Relaxed structures: NiAl(110) on Ti-ended Ti2AlN(0001) (211 MAX structure)

The metal film is strained to fit the substrate, and the learned potential PET-MAD placed it. DFT then relaxed the substrate's upper half and the film's two nearest planes, with the rest of the film rigid.

The substrate's slab alone (20 Al, 20 N and 40 Ti atoms), relaxed in r2SCAN+rVV10:
80
Lattice="0 5.1458 0 -14.8546 0 0 0 0 30.5833" pbc="T T F"
Al -11.884 1.715 5.5
Al -8.913 1.715 5.5
Al -5.942 1.715 5.5
Al -2.971 1.715 5.5
Al 0 1.715 5.5
Al -13.369 4.288 5.5
Al -10.398 4.288 5.5
Al -7.427 4.288 5.5
Al -4.456 4.288 5.5
Al -1.485 4.288 5.5
Ti -13.369 0.858 7.725
Ti -10.398 0.858 7.725
Ti -7.427 0.858 7.725
Ti -4.456 0.858 7.725
Ti -1.485 0.858 7.725
Ti -11.884 3.43 7.725
Ti -8.913 3.43 7.725
Ti -5.942 3.43 7.725
Ti -2.971 3.43 7.725
Ti 0 3.43 7.725
N -11.884 0 8.906
N -8.913 0 8.906
N -5.942 0 8.906
N -2.971 0 8.906
N 0 0 8.906
N -13.369 2.573 8.906
N -10.398 2.573 8.906
N -7.427 2.573 8.906
N -4.456 2.573 8.906
N -1.485 2.573 8.906
Ti -11.884 1.715 10.068
Ti -8.913 1.715 10.068
Ti -5.942 1.715 10.068
Ti -2.971 1.715 10.068
Ti 0 1.715 10.068
Ti -13.369 4.288 10.068
Ti -10.398 4.288 10.068
Ti -7.427 4.288 10.068
Ti -4.456 4.288 10.068
Ti -1.486 4.288 10.068
Al -13.369 0.858 12.303
Al -10.398 0.858 12.303
Al -7.427 0.858 12.303
Al -4.456 0.858 12.303
Al -1.485 0.858 12.303
Al -11.884 3.431 12.303
Al -8.913 3.431 12.303
Al -5.942 3.431 12.303
Al -2.971 3.431 12.303
Al 0 3.431 12.303
Ti -11.886 1.714 14.547
Ti -8.915 1.714 14.547
Ti -5.944 1.714 14.547
Ti -2.973 1.714 14.547
Ti -0.002 1.714 14.547
Ti -13.371 4.287 14.547
Ti -10.4 4.287 14.547
Ti -7.429 4.287 14.547
Ti -4.458 4.287 14.547
Ti -1.487 4.287 14.547
N -13.371 2.571 15.709
N -10.4 2.571 15.709
N -7.429 2.571 15.709
N -4.459 2.571 15.709
N -1.488 2.571 15.709
N -11.886 5.144 15.709
N -8.915 5.144 15.709
N -5.944 5.144 15.709
N -2.973 5.144 15.709
N -0.002 5.144 15.709
Ti -13.371 0.856 16.838
Ti -10.4 0.856 16.838
Ti -7.429 0.856 16.838
Ti -4.458 0.856 16.838
Ti -1.487 0.856 16.838
Ti -11.886 3.429 16.838
Ti -8.915 3.429 16.838
Ti -5.944 3.429 16.838
Ti -2.973 3.429 16.838
Ti -0.002 3.429 16.838

The strained film alone (24 Al and 24 Ni atoms), relaxed in r2SCAN+rVV10:
48
Lattice="0 5.1458 0 -14.8546 0 0 0 0 30.5833" pbc="T T F"
Al -13.559 1.612 19.151
Al -6.132 1.612 19.151
Al -11.083 3.328 19.151
Al -3.656 3.328 19.151
Al -8.607 5.043 19.151
Al -1.18 5.043 19.151
Ni -11.083 0.754 19.293
Ni -3.656 0.754 19.293
Ni -8.608 2.47 19.293
Ni -1.18 2.47 19.293
Ni -13.559 4.185 19.293
Ni -6.132 4.185 19.293
Al -9.845 1.612 21.13
Al -2.418 1.612 21.13
Al -14.797 3.327 21.13
Al -7.37 3.327 21.13
Al -12.321 5.043 21.13
Al -4.894 5.043 21.13
Ni -14.797 0.755 21.157
Ni -7.37 0.755 21.157
Ni -12.321 2.47 21.157
Ni -4.894 2.47 21.157
Ni -9.845 4.185 21.157
Ni -2.418 4.185 21.157
Ni -11.083 0.754 23.073
Ni -3.656 0.754 23.073
Al -13.559 1.612 23.073
Al -6.131 1.612 23.073
Ni -8.607 2.47 23.073
Ni -1.18 2.47 23.073
Al -11.083 3.327 23.073
Al -3.656 3.327 23.073
Ni -13.559 4.185 23.073
Ni -6.131 4.185 23.073
Al -8.607 5.043 23.073
Al -1.18 5.043 23.073
Ni -14.796 0.754 25.093
Ni -7.369 0.754 25.093
Al -9.845 1.612 25.093
Al -2.418 1.612 25.093
Ni -12.321 2.47 25.093
Ni -4.893 2.47 25.093
Al -14.797 3.327 25.093
Al -7.369 3.327 25.093
Ni -9.845 4.185 25.093
Ni -2.418 4.185 25.093
Al -12.321 5.043 25.093
Al -4.893 5.043 25.093
